Relaxed point defects in Mn4Ni15Ga (P4/mmm)

Each is one defect in a periodic cell, named by the atoms that it adds and removes. Nearby atoms may have rearranged, and its site needn't be the most stable one. Unless it was free, the lattice is the bulk crystal's, which may come from another functional.

One interstitial Zn atom (Ga5Mn20Ni75Zn, net moment 115.4 μB), relaxed in r2SCAN with the lattice free:
101
Lattice="-3.5844 -7.1209 0 10.748 3.563 0 21.496 7.126 17.8152" pbc="T T T"
Ni -0.017 -5.342 1.727
Ni 1.777 -3.563 1.732
Ni 5.363 -3.569 1.731
Ni 3.571 -1.784 1.728
Ni 7.158 -1.787 1.727
Ni 1.781 -0.006 1.732
Ni 5.365 -0.005 1.726
Ni 8.945 -0.004 1.735
Ni 7.154 1.772 1.732
Ni 10.736 1.775 1.736
Ni 1.768 -5.345 3.469
Mn 3.57 -3.564 3.481
Ni 5.372 -1.785 3.468
Ni 8.945 -1.784 3.49
Mn 3.574 0.006 3.484
Mn 7.153 -0.018 3.494
Mn 10.733 -0.002 3.496
Ni 8.941 1.772 3.49
Ni 12.531 1.779 3.487
Mn 10.738 3.554 3.488
Ni 5.362 -3.555 5.245
Ni 5.359 -0.006 5.248
Ni 12.527 -0.007 5.246
Ni 7.104 1.769 5.214
Ni 14.367 1.79 5.216
Ni 12.535 3.566 5.243
Ni 7.139 -1.813 5.271
Ni 10.752 -1.768 5.273
Ni 8.943 -0.02 5.264
Ni 10.736 1.781 5.26
Ni 8.818 1.779 6.871
Ni 12.652 1.813 6.876
Ni 8.946 -1.819 6.978
Mn 7.099 -0.05 7.019
Mn 14.308 0.006 7.007
Mn 10.786 0.054 7.098
Ni 16.078 1.775 7.059
Mn 10.711 3.499 7.124
Mn 14.371 3.597 7.05
Ni 16.147 5.332 7.058
Ni 10.874 -1.759 8.9
Zn 8.846 -0.4 8.901
Ni 12.728 -0.18 8.901
Ni 15.901 0.148 8.901
Ni 17.761 1.711 8.901
Ni 11.738 1.813 8.901
Ni 14.247 1.868 8.901
Ni 16.123 3.55 8.901
Ni 12.635 3.849 8.901
Ni 17.973 5.241 8.901
Ni 20.456 5.256 8.901
Mn 10.786 0.054 10.703
Ni 16.078 1.775 10.742
Ni 16.147 5.332 10.743
Mn 21.459 7.062 10.677
Mn 14.308 0.006 10.794
Ni 19.694 1.744 10.823
Mn 17.847 3.513 10.782
Mn 14.371 3.597 10.751
Ni 12.652 1.813 10.925
Ni 19.566 5.342 10.93
Ni 17.887 1.75 12.53
Ni 21.5 1.795 12.528
Ni 19.691 3.543 12.537
Ni 21.484 5.344 12.541
Ni 16.11 0.008 12.556
Ni 14.367 1.79 12.585
Ni 16.107 3.557 12.553
Ni 23.275 3.556 12.555
Ni 17.852 5.332 12.587
Ni 23.283 7.129 12.558
Ni 16.12 1.778 14.333
Ni 19.693 1.779 14.311
Ni 23.264 1.781 14.332
Mn 17.901 3.545 14.307
Mn 21.481 3.561 14.305
Mn 25.067 3.562 14.32
Ni 19.689 5.335 14.311
Ni 23.279 5.342 14.314
Mn 21.486 7.117 14.313
Mn 25.07 7.132 14.317
Ni 17.906 1.776 16.074
Ni 21.479 1.784 16.074
Ni 19.693 3.559 16.066
Ni 23.273 3.563 16.069
Ni 26.859 3.557 16.07
Ni 21.484 5.338 16.065
Ni 25.067 5.342 16.073
Ni 23.277 7.12 16.069
Ni 26.861 7.121 16.075
Ni 28.65 8.898 16.069
Ni 19.692 1.78 17.808
Ga 21.482 3.563 17.808
Ga 25.066 3.558 17.808
Ni 23.274 5.34 17.808
Ni 26.86 5.338 17.808
Ga 21.486 7.115 17.808
Ga 25.067 7.122 17.808
Ga 28.652 7.121 17.808
Ni 26.859 8.904 17.808
Ni 30.442 8.9 17.808
